Relaxed structures: I4/m Ti5Te4(100) on Fm-3m TaN(100)

3 cells of Ti5Te4(100) on 12 of TaN(100), with [001] along [01-5]; the film is strained by +3.8% and −2.2% in the plane and −0.8% along its normal. The learned potential PET-MAD placed the film on the substrate, for up to three pairs of terminations. DFT then relaxed up to 6 Å on each side of the interface, with the rest of the substrate held and the rest of the film rigid, and the same atoms of each slab alone.

The interface (72 N, 72 Ta, 36 Te and 45 Ti atoms), relaxed in r2SCAN+rVV10:
225
Lattice="6.2063 9.3095 0 -6.2063 9.3095 0 0 0 43.2" pbc="T T F"
N -0.277 3.003 6.577
N -3.381 6.106 6.577
N -0.277 6.106 6.577
N 2.826 6.106 6.577
N -3.381 9.209 6.577
N -0.277 9.209 6.577
N 2.826 9.209 6.577
N 5.929 9.209 6.577
N -3.381 12.312 6.577
N -0.277 12.312 6.577
N 2.826 12.312 6.577
N -0.277 15.415 6.577
Ta -1.831 4.551 6.939
Ta 1.272 4.551 6.939
Ta -4.934 7.654 6.939
Ta -1.831 7.654 6.939
Ta 1.272 7.654 6.939
Ta 4.376 7.654 6.939
Ta -4.934 10.757 6.939
Ta -1.831 10.757 6.939
Ta 1.272 10.757 6.939
Ta 4.376 10.757 6.939
Ta -1.831 13.86 6.939
Ta 1.272 13.86 6.939
Ta -0.238 3.025 8.864
Ta -3.341 6.128 8.864
Ta -0.238 6.128 8.864
Ta 2.865 6.128 8.864
Ta -3.341 9.231 8.864
Ta -0.238 9.231 8.864
Ta 2.865 9.231 8.864
Ta 5.969 9.231 8.864
Ta -3.341 12.334 8.864
Ta -0.238 12.334 8.864
Ta 2.865 12.334 8.864
Ta -0.238 15.437 8.864
N -1.789 4.579 9.115
N 1.314 4.58 9.115
N -4.892 7.683 9.115
N -1.789 7.683 9.115
N 1.314 7.683 9.115
N 4.418 7.683 9.115
N -4.892 10.786 9.115
N -1.789 10.786 9.115
N 1.314 10.786 9.115
N 4.418 10.786 9.115
N -1.789 13.889 9.115
N 1.314 13.889 9.115
N -0.301 3.011 11.119
N -3.404 6.114 11.119
N -0.301 6.114 11.119
N 2.802 6.114 11.119
N -3.404 9.217 11.119
N -0.301 9.217 11.119
N 2.802 9.217 11.119
N 5.905 9.217 11.119
N -3.404 12.32 11.119
N -0.301 12.32 11.119
N 2.802 12.32 11.119
N -0.301 15.423 11.119
Ta -1.844 4.565 11.33
Ta 1.259 4.565 11.33
Ta -4.947 7.668 11.33
Ta -1.844 7.668 11.33
Ta 1.259 7.668 11.33
Ta 4.362 7.668 11.33
Ta -4.947 10.771 11.33
Ta -1.844 10.771 11.33
Ta 1.259 10.771 11.33
Ta 4.362 10.771 11.33
Ta -1.844 13.874 11.33
Ta 1.259 13.874 11.33
Ta -0.025 0.19 13.295
Ta -0.018 3.266 13.298
Ta -3.104 6.371 13.293
Ta -0.026 6.372 13.303
Ta 3.075 6.388 13.305
Ta -3.128 9.475 13.312
Ta -0.014 9.481 13.295
Ta 3.082 9.474 13.304
Ta -3.14 12.571 13.289
Ta 0.019 12.562 13.301
Ta 3.082 12.568 13.302
Ta -0.034 15.664 13.297
N -1.583 4.801 13.626
N 1.524 4.817 13.597
N -4.691 7.915 13.576
N -1.572 7.928 13.592
N 1.513 7.919 13.638
N 4.631 7.935 13.581
N -4.687 11.01 13.626
N -1.57 11.02 13.584
N 4.619 11.025 13.645
N -1.583 14.101 13.552
N 1.543 14.126 13.597
N 1.531 10.999 13.66
N -3.287 12.479 15.486
N -0.126 15.486 15.536
N -0.089 0.198 15.607
N -0.03 6.2 15.56
N -3.192 6.405 15.585
N 3.102 6.36 15.591
N -3.132 9.371 15.645
N -0.134 9.456 15.639
N 2.965 12.542 15.584
N -0.056 12.554 15.608
N -0.068 3.223 15.689
N 3.064 9.372 15.654
Ta -1.723 13.943 15.745
Ta -1.693 4.767 15.823
Ta 1.556 4.77 15.817
Ta -4.841 7.84 15.767
Ta -1.513 7.786 15.79
Ta 4.771 7.835 15.76
Ta 1.452 7.851 15.821
Ta -1.694 11.075 15.789
Ta 1.49 14.155 15.804
Ta -4.699 10.932 15.856
Ta 1.459 10.949 15.86
Ta 4.526 10.998 15.861
Ta -0.006 6.444 17.75
Ta 2.926 6.414 17.739
Ta 0.045 0.249 17.804
Ta 0.004 3.276 17.8
Ta -3.058 6.201 17.755
Ta -3.288 9.493 17.836
Ta 0.081 9.491 17.802
Ta 3.048 9.486 17.797
Ta -3.073 12.545 17.797
Ta 0.148 12.499 17.788
Ta 3.149 12.494 17.782
N -1.536 14.139 17.839
Ta -0.021 15.742 17.772
N 4.583 7.929 17.926
N -4.631 7.853 17.951
N -1.628 7.965 17.954
N -1.529 10.961 17.964
N 1.501 4.825 18.089
N -4.689 11.142 18.124
N 1.572 14.083 18.064
N -1.504 4.78 18.157
N 4.658 10.984 18.195
N 1.521 7.944 18.253
N 1.599 11.016 18.297
Te -2.481 12.632 20.584
Te -4.312 9.382 20.716
Te -0.293 15.661 20.675
Ti -1.84 10.187 21.729
Ti 0.03 13.065 21.739
Ti -4.013 6.793 21.833
Ti -2.122 14.578 22.446
Ti -4.106 11.532 22.494
Ti 0.007 17.758 22.482
Te -1.465 7.482 22.726
Te 0.624 10.54 22.84
Te 2.64 13.577 22.796
Ti -3.767 9.024 23.57
Ti -1.71 12.117 23.613
Ti 0.344 15.216 23.562
Te 0.036 1.359 24.108
Te 2.11 4.447 24.144
Te 4.169 7.556 24.089
Ti -3.163 6.345 24.699
Ti -1.117 9.413 24.745
Ti 0.964 12.527 24.786
Ti -3.8 11.278 25.44
Ti -1.697 14.405 25.42
Ti 0.333 17.517 25.413
Te -1.17 4.703 25.73
Te 0.899 7.798 25.74
Te 2.973 10.901 25.75
Te -3.259 8.623 26.338
Te 0.902 14.857 26.329
Te -1.194 11.73 26.367
Ti -0.696 2.073 26.681
Ti 1.372 5.176 26.681
Ti 3.441 8.28 26.681
Ti -1.201 6.998 27.315
Ti 0.868 10.101 27.315
Ti 2.937 13.204 27.315
Te 1.645 2.706 27.977
Te 3.714 5.809 27.977
Te 5.782 8.912 27.977
Ti -0.674 4.348 28.573
Ti 1.394 7.451 28.573
Ti 3.463 10.555 28.573
Te -2.995 5.986 29.166
Te -0.927 9.09 29.166
Te 1.142 12.193 29.166
Ti -0.143 1.694 29.827
Ti 1.925 4.797 29.827
Ti 3.994 7.9 29.827
Ti -0.653 6.624 30.461
Ti 1.416 9.727 30.461
Ti 3.484 12.83 30.461
Te -4.278 9.342 30.754
Te -2.21 12.445 30.754
Te -0.141 15.549 30.754
Te -0.182 3.994 31.396
Te 1.887 7.097 31.396
Te 3.956 10.2 31.396
Ti -3.758 6.695 31.729
Ti -1.69 9.798 31.729
Ti 0.379 12.901 31.729
Ti -4.358 11.654 32.34
Ti -2.289 14.757 32.34
Ti -0.221 17.86 32.34
Te -1.383 7.325 33.052
Te 0.685 10.428 33.052
Te 2.754 13.531 33.052
Ti -3.784 8.992 33.564
Ti -1.715 12.095 33.564
Ti 0.354 15.198 33.564
Te 0.066 1.293 34.264
Te 2.135 4.396 34.264
Te 4.204 7.499 34.264
Ti -3.428 6.479 34.711
Ti -1.359 9.582 34.711
Ti 0.709 12.685 34.711
Ti -3.632 11.141 35.313
Ti -1.564 14.245 35.313
Ti 0.505 17.348 35.313
Te -3.266 8.634 36.494
Te -1.197 11.737 36.494
Te 0.871 14.84 36.494

The strained slab of I4/m Ti5Te4(100) alone (36 Te and 45 Ti atoms), relaxed in r2SCAN+rVV10:
81
Lattice="6.2063 9.3095 0 -6.2063 9.3095 0 0 0 30.24" pbc="T T F"
Te -4.27 9.127 7.228
Te -2.202 12.23 7.228
Te -0.133 15.334 7.228
Ti -3.909 6.624 8.384
Ti -1.84 9.727 8.384
Ti 0.229 12.83 8.384
Ti -4.072 11.258 9.028
Ti -2.003 14.362 9.028
Ti 0.066 17.465 9.028
Te -1.395 7.163 9.417
Te 0.673 10.266 9.417
Te 2.742 13.369 9.417
Ti -3.729 8.765 10.13
Ti -1.661 11.868 10.13
Ti 0.408 14.971 10.13
Te 0.078 1.108 10.647
Te 2.147 4.211 10.647
Te 4.216 7.314 10.647
Ti -3.115 6.066 11.347
Ti -1.047 9.169 11.347
Ti 1.022 12.272 11.347
Ti -3.74 11.048 11.946
Ti -1.672 14.151 11.946
Ti 0.397 17.254 11.946
Te -1.107 4.442 12.3
Te 0.961 7.545 12.3
Te 3.03 10.648 12.3
Te -3.212 8.388 12.9
Te -1.143 11.491 12.9
Te 0.926 14.594 12.9
Ti -0.642 1.822 13.228
Ti 1.426 4.925 13.228
Ti 3.495 8.028 13.228
Ti -1.147 6.746 13.862
Ti 0.922 9.85 13.862
Ti 2.99 12.953 13.862
Te -4.508 11.764 14.524
Te -2.439 14.867 14.524
Te -0.37 17.97 14.524
Ti -0.621 4.097 15.12
Ti 1.448 7.2 15.12
Ti 3.517 10.303 15.12
Te -2.942 5.735 15.714
Te -0.873 8.838 15.714
Te 1.196 11.942 15.714
Ti -0.09 1.442 16.375
Ti 1.979 4.546 16.375
Ti 4.048 7.649 16.375
Ti -0.599 6.372 17.008
Ti 1.47 9.476 17.008
Ti 3.538 12.579 17.008
Te -4.225 9.091 17.301
Te -2.156 12.194 17.301
Te -0.087 15.297 17.301
Te -0.128 3.742 17.944
Te 1.941 6.846 17.944
Te 4.009 9.949 17.944
Ti -3.705 6.444 18.277
Ti -1.636 9.547 18.277
Ti 0.433 12.65 18.277
Ti -4.304 11.403 18.887
Ti -2.236 14.506 18.887
Ti -0.167 17.609 18.887
Te -1.33 7.074 19.599
Te 0.739 10.177 19.599
Te 2.808 13.28 19.599
Ti -3.73 8.741 20.112
Ti -1.661 11.844 20.112
Ti 0.407 14.947 20.112
Te 0.12 1.042 20.811
Te 2.189 4.145 20.811
Te 4.257 7.248 20.811
Ti -3.375 6.228 21.258
Ti -1.306 9.331 21.258
Ti 0.763 12.434 21.258
Ti -3.579 10.89 21.86
Ti -1.51 13.993 21.86
Ti 0.559 17.097 21.86
Te -3.212 8.383 23.041
Te -1.144 11.486 23.041
Te 0.925 14.589 23.041
